Relaxed crystal structures

Sr16Ca8NiTi23O72 (P4/mmm), relaxed in r2SCAN:
{"group": "P4/mmm", "cell": {"a": 10.978, "c": 11.643}, "sites": [["Ni", "1a", 0, 0, 0], ["Ti", "1c", 0.5, 0.5, 0], ["Ti", "2f", 0, 0.5, 0], ["Ti", "4j", 0.2487, 0.2487, 0], ["Ti", "2g", 0, 0, 0.3357], ["Ti", "2h", 0.5, 0.5, 0.3365], ["Ti", "4i", 0, 0.5, 0.3355], ["Ti", "8r", 0.2498, 0.2498, 0.336], ["Sr", "8s", 0.2461, 0, 0.1659], ["Sr", "8t", 0.2495, 0.5, 0.1682], ["Ca", "4m", 0.2519, 0, 0.5], ["Ca", "4o", 0.2482, 0.5, 0.5], ["O", "4j", 0.1217, 0.1217, 0], ["O", "4j", 0.374, 0.374, 0], ["O", "8p", 0.1248, 0.3746, 0], ["O", "2g", 0, 0, 0.1632], ["O", "2h", 0.5, 0.5, 0.1671], ["O", "4i", 0, 0.5, 0.1678], ["O", "8r", 0.2494, 0.2494, 0.1676], ["O", "8r", 0.1246, 0.1246, 0.3368], ["O", "8r", 0.3749, 0.3749, 0.3373], ["O", "16u", 0.1252, 0.375, 0.3381], ["O", "1b", 0, 0, 0.5], ["O", "1d", 0.5, 0.5, 0.5], ["O", "2e", 0, 0.5, 0.5], ["O", "4k", 0.2492, 0.2492, 0.5]]}

Sr16Ca8Ti23TeO72 (P1), relaxed in r2SCAN:
{"group": "P1", "cell": {"a": 11.035, "b": 11.014, "c": 12.306, "alpha": 77.32, "beta": 102.98, "gamma": 90.11}, "sites": [["Te", "1a", 0.0012, 0.0021, 0.0044], ["Ti", "1a", 0.5012, 0.503, 0.0018], ["Ti", "1a", -0.0006, 0.4967, -0.0009], ["Ti", "1a", 0.4994, -0.0058, 0.0001], ["Ti", "1a", 0.2555, 0.2525, 0.0002], ["Ti", "1a", 0.7522, 0.7488, -0.0013], ["Ti", "1a", 0.7442, 0.251, -0.0007], ["Ti", "1a", 0.2505, 0.7456, 0.0051], ["Ti", "1a", 0.0776, 0.9131, 0.3428], ["Ti", "1a", 0.9112, 0.0788, 0.6592], ["Ti", "1a", 0.3297, 0.1623, 0.3375], ["Ti", "1a", 0.6655, 0.8285, 0.6625], ["Ti", "1a", 0.5782, 0.4144, 0.338], ["Ti", "1a", 0.416, 0.5778, 0.6657], ["Ti", "1a", 0.8282, 0.6614, 0.335], ["Ti", "1a", 0.1657, 0.3277, 0.6638], ["Ti", "1a", 0.8302, 0.1628, 0.338], ["Ti", "1a", 0.1681, 0.8283, 0.6677], ["Ti", "1a", 0.0812, 0.4137, 0.3374], ["Ti", "1a", 0.9125, 0.582, 0.6587], ["Ti", "1a", 0.3331, 0.6619, 0.3415], ["Ti", "1a", 0.6656, 0.3301, 0.6602], ["Ti", "1a", 0.5807, 0.9133, 0.3381], ["Ti", "1a", 0.4129, 0.0813, 0.6599], ["Sr", "1a", 0.0418, 0.2139, 0.1666], ["Sr", "1a", 0.9599, 0.7851, 0.8344], ["Sr", "1a", 0.2902, 0.4586, 0.1715], ["Sr", "1a", 0.7108, 0.5374, 0.8304], ["Sr", "1a", 0.5434, 0.7067, 0.1654], ["Sr", "1a", 0.4585, 0.2902, 0.8361], ["Sr", "1a", 0.7841, 0.9581, 0.1733], ["Sr", "1a", 0.2143, 0.041, 0.8268], ["Sr", "1a", 0.7915, 0.455, 0.1634], ["Sr", "1a", 0.2071, 0.5408, 0.8363], ["Sr", "1a", 0.0436, 0.7008, 0.1802], ["Sr", "1a", 0.9577, 0.2954, 0.8216], ["Sr", "1a", 0.3001, 0.9569, 0.1669], ["Sr", "1a", 0.6982, 0.043, 0.8329], ["Sr", "1a", 0.5399, 0.2087, 0.173], ["Sr", "1a", 0.4606, 0.7892, 0.8297], ["Ca", "1a", 0.1228, 0.1225, 0.4916], ["Ca", "1a", 0.8707, 0.8718, 0.5089], ["Ca", "1a", 0.623, 0.6192, 0.4905], ["Ca", "1a", 0.3701, 0.3725, 0.5093], ["Ca", "1a", 0.1153, 0.6299, 0.5064], ["Ca", "1a", 0.8846, 0.3638, 0.4922], ["Ca", "1a", 0.6143, 0.1336, 0.5023], ["Ca", "1a", 0.3824, 0.8629, 0.4964], ["O", "1a", 0.1093, 0.1465, 0.9851], ["O", "1a", 0.8821, 0.8475, 0.0407], ["O", "1a", 0.6137, 0.634, 0.9866], ["O", "1a", 0.3875, 0.3625, 0.0141], ["O", "1a", 0.1165, 0.6385, 0.9881], ["O", "1a", 0.8862, 0.3668, 0.0117], ["O", "1a", 0.6168, 0.1359, 0.9878], ["O", "1a", 0.3946, 0.8617, 0.0133], ["O", "1a", 0.8704, 0.1145, 0.0235], ["O", "1a", 0.1554, 0.8889, 0.9913], ["O", "1a", 0.3726, 0.6126, 0.0109], ["O", "1a", 0.6304, 0.3848, 0.9885], ["O", "1a", 0.8662, 0.6179, 0.9945], ["O", "1a", 0.1369, 0.3845, 0.0074], ["O", "1a", 0.3643, 0.1181, 0.9944], ["O", "1a", 0.6347, 0.8811, 0.0066], ["O", "1a", 0.0732, 0.9654, 0.1693], ["O", "1a", 0.9152, 0.0678, 0.8101], ["O", "1a", 0.2886, 0.1912, 0.1698], ["O", "1a", 0.7206, 0.8127, 0.8346], ["O", "1a", 0.5631, 0.4602, 0.1683], ["O", "1a", 0.4371, 0.5412, 0.8315], ["O", "1a", 0.7815, 0.6801, 0.1754], ["O", "1a", 0.2149, 0.3102, 0.8324], ["O", "1a", 0.7728, 0.2098, 0.17], ["O", "1a", 0.2291, 0.7952, 0.8297], ["O", "1a", 0.0503, 0.4725, 0.1696], ["O", "1a", 0.9551, 0.5317, 0.832], ["O", "1a", 0.2784, 0.7043, 0.1697], ["O", "1a", 0.7278, 0.2933, 0.8315], ["O", "1a", 0.5485, 0.9734, 0.1699], ["O", "1a", 0.4532, 0.0301, 0.8314], ["O", "1a", 0.2336, 0.0214, 0.3625], ["O", "1a", 0.768, 0.9837, 0.6314], ["O", "1a", 0.7329, 0.5195, 0.366], ["O", "1a", 0.2715, 0.4849, 0.6407], ["O", "1a", 0.2341, 0.5213, 0.3535], ["O", "1a", 0.7701, 0.4858, 0.6484], ["O", "1a", 0.7328, 0.0204, 0.3555], ["O", "1a", 0.2694, 0.9862, 0.6452], ["O", "1a", 0.4476, 0.3065, 0.318], ["O", "1a", 0.5587, 0.6972, 0.6866], ["O", "1a", 0.9471, 0.8072, 0.3153], ["O", "1a", 0.0589, 0.1983, 0.6789], ["O", "1a", 0.9445, 0.3115, 0.3206], ["O", "1a", 0.0621, 0.694, 0.6789], ["O", "1a", 0.4439, 0.81, 0.3226], ["O", "1a", 0.5605, 0.1948, 0.6769], ["O", "1a", 0.9735, 0.0585, 0.3216], ["O", "1a", 0.0269, 0.9444, 0.6786], ["O", "1a", 0.475, 0.5599, 0.3232], ["O", "1a", 0.5277, 0.4457, 0.678], ["O", "1a", 0.1966, 0.2767, 0.33], ["O", "1a", 0.8092, 0.7281, 0.6723], ["O", "1a", 0.6962, 0.7773, 0.3307], ["O", "1a", 0.3095, 0.2274, 0.6723], ["O", "1a", 0.7021, 0.2726, 0.3558], ["O", "1a", 0.3005, 0.7347, 0.6446], ["O", "1a", 0.203, 0.7712, 0.3555], ["O", "1a", 0.7937, 0.2408, 0.6317], ["O", "1a", 0.9816, 0.5508, 0.3525], ["O", "1a", 0.0225, 0.4521, 0.6499], ["O", "1a", 0.4806, 0.0509, 0.3505], ["O", "1a", 0.5234, 0.9512, 0.6529], ["O", "1a", 0.0922, 0.8751, 0.4999], ["O", "1a", 0.9101, 0.1357, 0.4954], ["O", "1a", 0.5875, 0.379, 0.4996], ["O", "1a", 0.4095, 0.6325, 0.5007], ["O", "1a", 0.387, 0.1555, 0.5007], ["O", "1a", 0.6163, 0.8448, 0.5012], ["O", "1a", 0.8872, 0.6565, 0.5018], ["O", "1a", 0.1227, 0.3495, 0.4999]]}
